Relaxed structures: P42/mnm MgF2(100) on I-42d AgAlTe2(110)

4 cells of MgF2(100) on 1 of AgAlTe2(110), with [01-2] along [1-11]; the film is strained by −0.6% and −2.3% in the plane and +1.8% along its normal. The learned potential PET-MAD placed the film on the substrate, for up to three pairs of terminations. DFT then relaxed up to 6 Å on each side of the interface, with the rest of the substrate held and the rest of the film rigid, and the same atoms of each slab alone.

The interface (9 Ag, 9 Al, 64 F, 32 Mg and 18 Te atoms), relaxed in r2SCAN+rVV10:
132
Lattice="7.5008 0 0 -2.1458 7.1874 0 0 0 51.84" pbc="T T F"
Te 0.201 2.845 6.541
Te 2.62 6.291 7.188
Ag 7.16 0.499 7.809
Al 2.142 3.804 7.802
Ag -0.656 3.458 9.09
Te 3.977 2.705 9.278
Al 3.734 0.082 9.366
Te -0.849 6.293 9.513
Te 2.865 6.362 11.502
Al 0 0 11.592
Ag 2.677 3.594 11.592
Te 0.079 2.622 11.683
Te -0.994 6.216 13.742
Ag 3.75 0 13.833
Al -1.073 3.594 13.833
Te 3.938 2.768 13.924
Te 0.187 2.768 15.983
Ag 0 0 16.074
Al 2.677 3.594 16.074
Te 2.756 6.216 16.165
Te 3.829 2.622 18.224
Al 3.75 0 18.315
Ag -1.073 3.594 18.315
Te -0.886 6.362 18.406
Te 2.892 6.285 20.421
Ag 2.605 3.492 20.578
Al -2.137 7.162 20.555
Te -0.021 2.601 20.693
Te -0.839 6.216 22.626
Ag 4.041 0.031 22.788
Al 6.329 3.626 22.834
Te 3.839 2.795 22.992
Ag 4.752 7.127 24.288
Te 0.001 2.634 24.94
Al 2.374 3.742 24.944
Te 2.425 6.257 25.308
F 2.591 3.2 26.7
F 4.987 1.756 27.091
F 0.106 5.229 27.078
F 5.357 7.091 27.085
Mg 5.731 0.119 27.782
Mg 0.761 3.639 27.847
Mg 3.323 1.819 27.942
Mg -1.535 5.52 27.933
F 1.477 1.966 28.643
F 3.89 0.131 28.724
F -1.009 3.74 28.73
F 4.124 5.521 28.665
F 1.617 4.622 29.337
F 6.434 1.062 29.393
F 3.977 2.875 29.411
F -0.804 6.463 29.449
Mg 0.713 0.959 30.225
Mg 5.782 2.726 30.232
Mg 3.39 4.557 30.224
Mg 0.987 6.314 30.221
F 2.495 0.819 31.092
F 0.074 2.613 31.095
F 5.156 4.4 31.111
F 2.745 6.191 31.109
F 5.025 1.701 31.713
F 2.612 3.507 31.707
F 0.208 5.294 31.707
F 5.293 7.103 31.714
Mg 5.672 0.054 32.586
Mg 3.26 1.851 32.586
Mg 0.848 3.648 32.586
Mg -1.563 5.445 32.586
F 3.927 0.226 33.488
F 1.515 2.022 33.488
F -0.897 3.819 33.488
F 4.192 5.616 33.488
F 6.467 1.125 34.02
F 4.056 2.922 34.02
F 1.644 4.719 34.02
F -0.768 6.515 34.02
Mg 0.713 0.955 34.921
Mg 5.802 2.751 34.921
Mg 3.391 4.548 34.921
Mg 0.979 6.345 34.921
F 2.458 0.783 35.824
F 0.047 2.58 35.824
F 5.136 4.377 35.824
F 2.724 6.174 35.824
F 5.006 1.681 36.354
F 2.595 3.478 36.354
F 0.183 5.275 36.354
F 5.272 7.071 36.354
Mg 5.672 0.054 37.256
Mg 3.26 1.851 37.256
Mg 0.848 3.648 37.256
Mg -1.563 5.445 37.256
F 3.927 0.226 38.158
F 1.515 2.022 38.158
F -0.897 3.819 38.158
F 4.192 5.616 38.158
F 6.467 1.125 38.69
F 4.056 2.922 38.69
F 1.644 4.719 38.69
F -0.768 6.515 38.69
Mg 0.713 0.955 39.591
Mg 5.802 2.751 39.591
Mg 3.391 4.548 39.591
Mg 0.979 6.345 39.591
F 2.478 0.805 40.475
F 0.066 2.602 40.475
F 5.155 4.399 40.475
F 2.743 6.196 40.475
F 5.026 1.708 41.069
F 2.614 3.505 41.069
F 0.202 5.302 41.069
F 5.292 7.098 41.069
Mg 5.668 0.052 41.942
Mg 3.256 1.849 41.942
Mg 0.844 3.646 41.942
Mg -1.567 5.443 41.942
F 3.882 0.171 42.796
F 1.47 1.968 42.796
F -0.942 3.764 42.796
F 4.148 5.561 42.796
F 6.394 1.027 43.488
F 3.982 2.824 43.488
F 1.57 4.621 43.488
F -0.841 6.417 43.488
Mg 0.745 0.995 44.314
Mg 5.834 2.792 44.314
Mg 3.422 4.588 44.314
Mg 1.011 6.385 44.314
F 2.33 0.605 45.285
F -0.082 2.402 45.285
F 5.007 4.198 45.285
F 2.595 5.995 45.285

The strained slab of P42/mnm MgF2(100) alone (64 F and 32 Mg atoms), relaxed in r2SCAN+rVV10:
96
Lattice="7.5008 0 0 -2.1458 7.1874 0 0 0 32" pbc="T T F"
F 4.89 1.518 6.824
F 2.478 3.314 6.823
F 0.067 5.111 6.823
F 5.156 6.908 6.823
Mg 5.707 0.097 7.772
Mg 3.295 1.894 7.772
Mg 0.884 3.69 7.772
Mg -1.528 5.487 7.772
F 3.855 0.128 8.598
F 1.443 1.924 8.598
F -0.969 3.721 8.598
F 4.121 5.518 8.598
F 6.431 1.068 9.292
F 4.019 2.865 9.292
F 1.608 4.662 9.291
F -0.804 6.459 9.291
Mg 0.716 0.948 10.138
Mg 5.805 2.745 10.138
Mg 3.393 4.542 10.138
Mg 0.982 6.339 10.138
F 2.486 0.807 11.017
F 0.074 2.604 11.017
F 5.164 4.401 11.017
F 2.752 6.198 11.017
F 5.029 1.704 11.613
F 2.617 3.5 11.613
F 0.206 5.297 11.613
F 5.295 7.094 11.613
Mg 5.677 0.056 12.497
Mg 3.265 1.853 12.497
Mg 0.853 3.65 12.497
Mg -1.558 5.447 12.497
F 3.932 0.227 13.399
F 1.52 2.024 13.399
F -0.892 3.821 13.399
F 4.197 5.618 13.399
F 6.472 1.127 13.931
F 4.061 2.923 13.931
F 1.649 4.72 13.931
F -0.763 6.517 13.931
Mg 0.718 0.956 14.832
Mg 5.807 2.753 14.832
Mg 3.396 4.55 14.832
Mg 0.984 6.347 14.832
F 2.463 0.785 15.735
F 0.052 2.582 15.735
F 5.141 4.378 15.735
F 2.729 6.175 15.735
F 5.011 1.682 16.265
F 2.6 3.479 16.265
F 0.188 5.276 16.265
F 5.277 7.073 16.265
Mg 5.677 0.056 17.167
Mg 3.265 1.853 17.167
Mg 0.853 3.65 17.167
Mg -1.558 5.447 17.167
F 3.932 0.227 18.069
F 1.52 2.024 18.069
F -0.892 3.821 18.069
F 4.197 5.618 18.069
F 6.472 1.127 18.601
F 4.061 2.923 18.601
F 1.649 4.72 18.601
F -0.763 6.517 18.601
Mg 0.718 0.956 19.502
Mg 5.807 2.753 19.502
Mg 3.396 4.55 19.502
Mg 0.984 6.347 19.502
F 2.483 0.807 20.386
F 0.071 2.604 20.386
F 5.16 4.401 20.386
F 2.748 6.198 20.386
F 5.031 1.71 20.98
F 2.619 3.506 20.98
F 0.207 5.303 20.98
F 5.296 7.1 20.98
Mg 5.672 0.054 21.853
Mg 3.261 1.851 21.853
Mg 0.849 3.647 21.853
Mg -1.563 5.444 21.853
F 3.887 0.172 22.706
F 1.475 1.969 22.706
F -0.937 3.766 22.706
F 4.152 5.563 22.706
F 6.399 1.028 23.399
F 3.987 2.825 23.399
F 1.575 4.622 23.399
F -0.836 6.419 23.399
Mg 0.75 0.996 24.225
Mg 5.839 2.793 24.225
Mg 3.427 4.59 24.225
Mg 1.016 6.387 24.225
F 2.334 0.606 25.196
F -0.077 2.403 25.196
F 5.012 4.2 25.196
F 2.6 5.997 25.196
